Relaxed structures from a DFT study of a single Rh adatom on Rh(111) with Zn in a quarter of its top layer

They can include metastable forms and reference structures, such as a clean host or a free molecule. Learned potentials proposed many of the starting structures, and made any amorphous part.

A clean slab (Rh60Zn4, net moment 1.1 μB), relaxed in r2SCAN+rVV10 with the first 32 atoms held:
64
Lattice="10.7147 0 0 5.3573 9.2792 0 0 0 22.1" pbc="T T F"
Rh 1.34 0.773 2
Rh 4.018 0.773 2
Rh 6.697 0.773 2
Rh 9.376 0.773 2
Rh 2.679 3.092 2
Rh 5.358 3.092 2
Rh 8.036 3.092 2
Rh 10.715 3.092 2
Rh 4.018 5.412 2
Rh 6.697 5.412 2
Rh 9.376 5.412 2
Rh 12.054 5.412 2
Rh 5.358 7.732 2
Rh 8.036 7.732 2
Rh 10.715 7.732 2
Rh 13.394 7.732 2
Rh 2.679 1.546 4.187
Rh 5.358 1.546 4.187
Rh 8.036 1.546 4.187
Rh 10.715 1.546 4.187
Rh 4.018 3.866 4.187
Rh 6.697 3.866 4.187
Rh 9.376 3.866 4.187
Rh 12.054 3.866 4.187
Rh 5.358 6.186 4.187
Rh 8.036 6.186 4.187
Rh 10.715 6.186 4.187
Rh 13.394 6.186 4.187
Rh 6.697 8.505 4.187
Rh 9.376 8.505 4.187
Rh 12.054 8.505 4.187
Rh 14.733 8.505 4.187
Rh 0.003 0.001 6.345
Rh 2.677 0.001 6.345
Rh 5.36 0.001 6.345
Rh 8.034 0.001 6.345
Rh 1.34 2.317 6.345
Rh 4.018 2.319 6.342
Rh 6.697 2.317 6.345
Rh 9.376 2.319 6.342
Rh 2.681 4.64 6.345
Rh 5.355 4.64 6.345
Rh 8.039 4.64 6.345
Rh 10.713 4.64 6.345
Rh 4.018 6.956 6.345
Rh 6.697 6.959 6.342
Rh 9.376 6.956 6.345
Rh 12.054 6.959 6.342
Rh 4.018 0.776 8.495
Rh 9.376 0.776 8.495
Rh 2.682 3.091 8.495
Rh 5.355 3.091 8.495
Rh 8.039 3.091 8.495
Rh 10.712 3.091 8.495
Rh 6.697 5.415 8.495
Rh 12.054 5.415 8.495
Rh 5.36 7.731 8.495
Rh 8.034 7.731 8.495
Rh 10.718 7.731 8.495
Rh 13.391 7.731 8.495
Zn 1.34 0.773 8.616
Zn 6.697 0.773 8.616
Zn 4.018 5.412 8.616
Zn 9.376 5.412 8.616

A clean slab (Rh60Zn4), relaxed in PBEsol with the first 32 atoms held:
64
Lattice="10.692 0 0 5.346 9.2596 0 0 0 22.0534" pbc="T T F"
Rh 1.337 0.771 1.996
Rh 4.01 0.771 1.996
Rh 6.683 0.771 1.996
Rh 9.356 0.771 1.996
Rh 2.673 3.086 1.996
Rh 5.346 3.086 1.996
Rh 8.019 3.086 1.996
Rh 10.692 3.086 1.996
Rh 4.01 5.401 1.996
Rh 6.683 5.401 1.996
Rh 9.356 5.401 1.996
Rh 12.029 5.401 1.996
Rh 5.346 7.716 1.996
Rh 8.019 7.716 1.996
Rh 10.692 7.716 1.996
Rh 13.365 7.716 1.996
Rh 2.673 1.543 4.178
Rh 5.346 1.543 4.178
Rh 8.019 1.543 4.178
Rh 10.692 1.543 4.178
Rh 4.01 3.858 4.178
Rh 6.683 3.858 4.178
Rh 9.356 3.858 4.178
Rh 12.029 3.858 4.178
Rh 5.346 6.173 4.178
Rh 8.019 6.173 4.178
Rh 10.692 6.173 4.178
Rh 13.365 6.173 4.178
Rh 6.683 8.488 4.178
Rh 9.356 8.487 4.178
Rh 12.029 8.488 4.178
Rh 14.702 8.487 4.178
Rh 0.002 0.001 6.329
Rh 2.671 0.001 6.329
Rh 5.348 0.001 6.329
Rh 8.017 0.001 6.329
Rh 1.337 2.312 6.329
Rh 4.01 2.314 6.33
Rh 6.683 2.312 6.329
Rh 9.356 2.314 6.33
Rh 2.675 4.63 6.329
Rh 5.344 4.63 6.329
Rh 8.021 4.63 6.329
Rh 10.69 4.63 6.329
Rh 4.01 6.942 6.329
Rh 6.683 6.944 6.33
Rh 9.356 6.942 6.329
Rh 12.029 6.944 6.33
Rh 4.01 0.773 8.471
Rh 9.356 0.773 8.471
Rh 2.675 3.085 8.471
Rh 5.344 3.085 8.471
Rh 8.021 3.085 8.471
Rh 10.69 3.085 8.471
Rh 6.683 5.403 8.471
Rh 12.029 5.403 8.471
Rh 5.348 7.715 8.471
Rh 8.017 7.715 8.471
Rh 10.694 7.715 8.471
Rh 13.363 7.715 8.471
Zn 1.337 0.771 8.606
Zn 6.683 0.771 8.606
Zn 4.01 5.401 8.606
Zn 9.356 5.401 8.606

A clean slab (Rh60Zn4), relaxed in RPBE with the first 32 atoms held:
64
Lattice="10.9002 0 0 5.4501 9.4399 0 0 0 22.4828" pbc="T T F"
Rh 1.363 0.786 2.035
Rh 4.088 0.786 2.035
Rh 6.813 0.786 2.035
Rh 9.538 0.786 2.035
Rh 2.725 3.146 2.035
Rh 5.45 3.146 2.035
Rh 8.175 3.146 2.035
Rh 10.9 3.146 2.035
Rh 4.088 5.506 2.035
Rh 6.813 5.506 2.035
Rh 9.538 5.506 2.035
Rh 12.263 5.506 2.035
Rh 5.45 7.866 2.035
Rh 8.175 7.866 2.035
Rh 10.901 7.866 2.035
Rh 13.626 7.866 2.035
Rh 2.725 1.573 4.26
Rh 5.45 1.573 4.26
Rh 8.175 1.573 4.26
Rh 10.901 1.573 4.26
Rh 4.088 3.933 4.26
Rh 6.813 3.933 4.26
Rh 9.538 3.933 4.26
Rh 12.263 3.933 4.26
Rh 5.45 6.293 4.26
Rh 8.175 6.293 4.26
Rh 10.9 6.293 4.26
Rh 13.626 6.293 4.26
Rh 6.813 8.653 4.26
Rh 9.538 8.653 4.26
Rh 12.263 8.653 4.26
Rh 14.988 8.653 4.26
Rh 0.003 0.001 6.448
Rh 2.723 0.001 6.448
Rh 5.453 0.001 6.448
Rh 8.173 0.001 6.448
Rh 1.363 2.357 6.448
Rh 4.088 2.359 6.45
Rh 6.813 2.357 6.448
Rh 9.538 2.359 6.45
Rh 2.728 4.721 6.448
Rh 5.448 4.721 6.448
Rh 8.178 4.721 6.448
Rh 10.898 4.721 6.448
Rh 4.088 7.077 6.448
Rh 6.813 7.079 6.45
Rh 9.538 7.077 6.448
Rh 12.263 7.079 6.45
Rh 4.088 0.788 8.636
Rh 9.538 0.788 8.636
Rh 2.727 3.145 8.636
Rh 5.449 3.145 8.636
Rh 8.177 3.145 8.636
Rh 10.899 3.145 8.636
Rh 6.813 5.508 8.636
Rh 12.263 5.508 8.636
Rh 5.452 7.865 8.636
Rh 8.174 7.865 8.636
Rh 10.902 7.865 8.636
Rh 13.624 7.865 8.636
Zn 1.363 0.786 8.791
Zn 6.813 0.786 8.791
Zn 4.088 5.506 8.791
Zn 9.538 5.506 8.791
